Relaxed point defects in Tl2C2O5 (C2/c)

Each is one defect in a periodic cell, named by the atoms that it adds and removes. Nearby atoms may have rearranged, and its site needn't be the most stable one. Unless it was free, the lattice is the bulk crystal's, which may come from another functional.

One interstitial H atom (C16HO40Tl16, charge +1), loosely relaxed in r2SCAN+rVV10:
73
Lattice="0.5253 6.6128 -6.9 0.5253 -6.6128 -6.9 -11.8246 0 0.0009" pbc="T T T"
Tl -6.749 0.917 -12.598
O -10.878 0.436 -12.183
Tl -3.306 0.856 -11.786
C -10.308 1.052 -11.154
C -4.096 -2.551 -11.089
O -9.23 0.392 -10.757
O -4.488 -1.463 -10.612
O -10.734 2.074 -10.627
O 0.414 -1.974 -10.097
O -5.937 1.155 -10.098
O -1.275 -0.475 -10.016
O -7.321 2.941 -10.009
C -0.161 -0.94 -9.68
H -9.101 0.498 -9.748
C -6.31 2.275 -9.683
Tl -1.139 -4.27 -9.044
O -5.319 -3.682 -8.757
Tl -6.732 -1.196 -8.848
O 0.527 -0.139 -8.77
Tl -1.273 2.229 -8.787
O -5.463 2.945 -8.781
Tl -9.309 -4.258 -8.287
Tl -3.336 -1.114 -8.226
O -9.149 0.122 -8.219
Tl -9.495 2.928 -8.211
C -10.162 -0.642 -8.094
C -4.705 2.213 -7.856
C -4.516 -4.339 -7.808
C -10.443 5.816 -7.556
O -3.506 -3.695 -7.454
O -10.278 -1.69 -7.456
O -3.648 2.785 -7.504
O -4.932 -5.446 -7.384
O -5.176 1.127 -7.439
O -10.969 4.821 -7.003
O 0.002 -4.292 -6.506
O -1.508 -5.988 -6.422
O -5.649 -1.371 -6.356
O -1.304 0.52 -6.406
O 0.27 2.136 -6.392
O -7.286 3.631 -6.374
O -5.711 5.247 -6.434
O -7.242 -2.964 -6.324
C -0.469 -5.382 -6.142
C -6.167 -2.438 -5.953
C -0.224 1.037 -6.047
C -6.211 4.175 -6.025
Tl -7.368 0.94 -5.643
Tl -1.445 4.349 -5.559
Tl -1.411 -2.133 -5.269
O -11.271 0.221 -5.203
O -5.47 3.416 -5.108
O -5.442 -3.202 -5.027
Tl -9.642 -2.368 -4.96
Tl -3.818 0.852 -5.009
Tl -9.604 4.15 -4.752
C -10.512 0.809 -4.175
C -4.606 -2.534 -4.114
O -3.587 3.41 -3.915
O -3.554 -3.158 -3.833
O -9.526 0.128 -3.818
O -5.018 -1.445 -3.66
O -10.925 1.903 -3.722
O -6.041 1.144 -3.243
O -7.684 2.686 -3.094
O -1.66 -0.294 -2.997
O -0.128 -1.947 -2.868
C -6.581 2.178 -2.789
C -0.634 -0.85 -2.533
Tl -7.443 -1.025 -2.053
O 0.039 -0.095 -1.572
Tl -3.932 -1.083 -1.321
O -9.831 -0.318 -0.487

One interstitial H atom (C16HO40Tl16, charge -1), loosely relaxed in r2SCAN+rVV10:
73
Lattice="0.5253 6.6128 -6.9 0.5253 -6.6128 -6.9 -11.8246 0 0.0009" pbc="T T T"
O 0.681 -0.333 -12.667
Tl -6.738 1.178 -12.373
Tl -3.195 1.034 -11.903
C -4.132 -2.284 -10.954
O -8.644 0.374 -10.828
O -4.657 -1.216 -10.553
H -10.614 0.057 -10.559
C -9.81 0.791 -10.552
O -3.12 -2.874 -10.525
O -1.342 -0.379 -10.171
O -10.135 1.98 -10.249
O 0.177 -2.051 -10.085
O -7.247 -3.447 -9.998
O -5.676 1.493 -9.999
O -7.127 3.231 -9.869
C -0.388 -1.013 -9.661
C -6.105 2.578 -9.547
Tl -0.925 2.319 -8.926
Tl -1.168 -4.371 -8.819
Tl -7.003 -0.888 -8.828
O -5.474 -3.404 -8.659
O -5.312 3.213 -8.579
O 0.117 -0.431 -8.507
Tl -3.435 -0.847 -8.235
Tl -9.439 -4.49 -8.074
C -10.441 5.402 -8.021
Tl -9.146 2.343 -7.899
C -4.613 -4.139 -7.821
C -10.64 -1.105 -7.825
O -9.583 -0.453 -7.771
C -4.523 2.399 -7.735
O -10.881 4.26 -7.743
O -4.993 -5.276 -7.463
O -3.596 -3.504 -7.47
O -3.385 2.85 -7.496
O -10.928 -2.216 -7.328
O -5.068 1.369 -7.279
O -1.689 -6.002 -6.626
O 0.21 -4.831 -6.533
O -5.619 -1.175 -6.41
O 0.172 1.987 -6.416
O -5.803 5.473 -6.352
C -0.427 -5.937 -6.294
O -7.283 -2.684 -6.285
O -7.249 3.744 -6.199
O -1.37 0.359 -6.12
C -6.167 -2.214 -5.975
C -0.272 0.923 -5.927
C -6.199 4.364 -5.929
Tl -1.415 -2.526 -5.767
Tl -1.463 4.371 -5.585
Tl -7.271 0.958 -5.487
O -5.428 -2.998 -5.076
O -11.211 0.186 -5.107
O -5.314 3.653 -5.089
Tl -9.761 4.412 -4.975
Tl -3.707 1.092 -4.858
Tl -9.686 -2.484 -4.79
C -4.587 -2.324 -4.159
C -10.459 0.855 -4.13
O -3.563 -2.965 -3.842
O -9.416 0.233 -3.806
O -4.999 -1.219 -3.734
O -10.925 1.919 -3.67
O -0.389 -2.029 -3.412
O -6.255 1.49 -3.216
O -1.858 -0.343 -3.072
C -0.805 -0.982 -2.866
C -6.739 2.555 -2.758
Tl -7.421 -0.784 -1.931
O 0.04 -0.385 -1.905
Tl -3.925 -0.989 -1.287
O -9.903 -0.678 -0.743

One interstitial H atom (C16HO40Tl16, atomic moments summing to 0.4 μB), loosely relaxed in r2SCAN+rVV10:
73
Lattice="0.5253 6.6128 -6.9 0.5253 -6.6128 -6.9 -11.8246 0 0.0009" pbc="T T T"
Tl -6.773 0.886 -12.634
O -10.887 0.427 -12.207
Tl -3.268 0.846 -11.737
C -4.063 -2.549 -11.056
C -10.353 1.037 -11.15
O -9.268 0.399 -10.752
O -4.426 -1.462 -10.556
O -10.823 2.032 -10.611
O -5.79 1.103 -10.176
O -7.249 2.825 -10.096
O 0.439 -2.021 -9.964
O -1.219 -0.483 -9.974
C -6.211 2.211 -9.766
H -9.137 0.509 -9.745
C -0.123 -0.964 -9.595
Tl -1.154 -4.247 -9.065
Tl -6.768 -1.221 -8.937
O -5.392 2.929 -8.879
Tl -1.236 2.264 -8.797
O -5.252 -3.66 -8.711
O 0.557 -0.144 -8.693
Tl -9.362 -4.181 -8.274
Tl -3.343 -1.03 -8.194
O -9.114 0.13 -8.202
C -10.123 -0.629 -8.024
Tl -9.371 2.919 -8.046
C -4.672 2.233 -7.896
C -4.456 -4.281 -7.734
C -10.483 5.801 -7.615
O -5.135 1.139 -7.498
O -3.657 2.845 -7.494
O -3.45 -3.62 -7.401
O -4.869 -5.372 -7.273
O -10.226 -1.644 -7.333
O -11.003 4.808 -7.055
O -7.085 3.747 -6.568
O -1.497 -5.951 -6.473
O 0.047 -4.29 -6.519
O -5.671 -1.43 -6.444
O -1.399 0.428 -6.415
O -5.499 5.333 -6.376
O -7.27 -3.017 -6.345
O 0.028 2.171 -6.321
C -0.448 -5.375 -6.167
C -6.059 4.258 -6.065
C -6.19 -2.48 -6.01
C -0.374 1.024 -6.019
Tl -7.532 1.051 -5.665
Tl -1.413 4.415 -5.514
Tl -1.448 -2.169 -5.336
O -11.358 0.244 -5.2
O -5.444 -3.225 -5.071
O -5.477 3.466 -5.076
Tl -3.981 0.799 -5.027
Tl -9.466 3.917 -4.851
Tl -9.706 -2.394 -4.801
C -4.641 -2.537 -4.152
C -10.58 0.828 -4.19
O -3.573 -3.125 -3.852
O -9.582 0.144 -3.86
O -3.568 3.382 -3.923
O -5.089 -1.459 -3.704
O -10.994 1.904 -3.697
O -5.981 1.089 -3.096
O -1.72 -0.244 -3.049
O -7.631 2.626 -3.005
O -0.264 -1.96 -2.907
C -6.52 2.138 -2.691
C -0.719 -0.84 -2.58
Tl -7.502 -1.091 -2.083
O -0.009 -0.109 -1.625
Tl -3.947 -1.033 -1.364
O -9.874 -0.32 -0.552
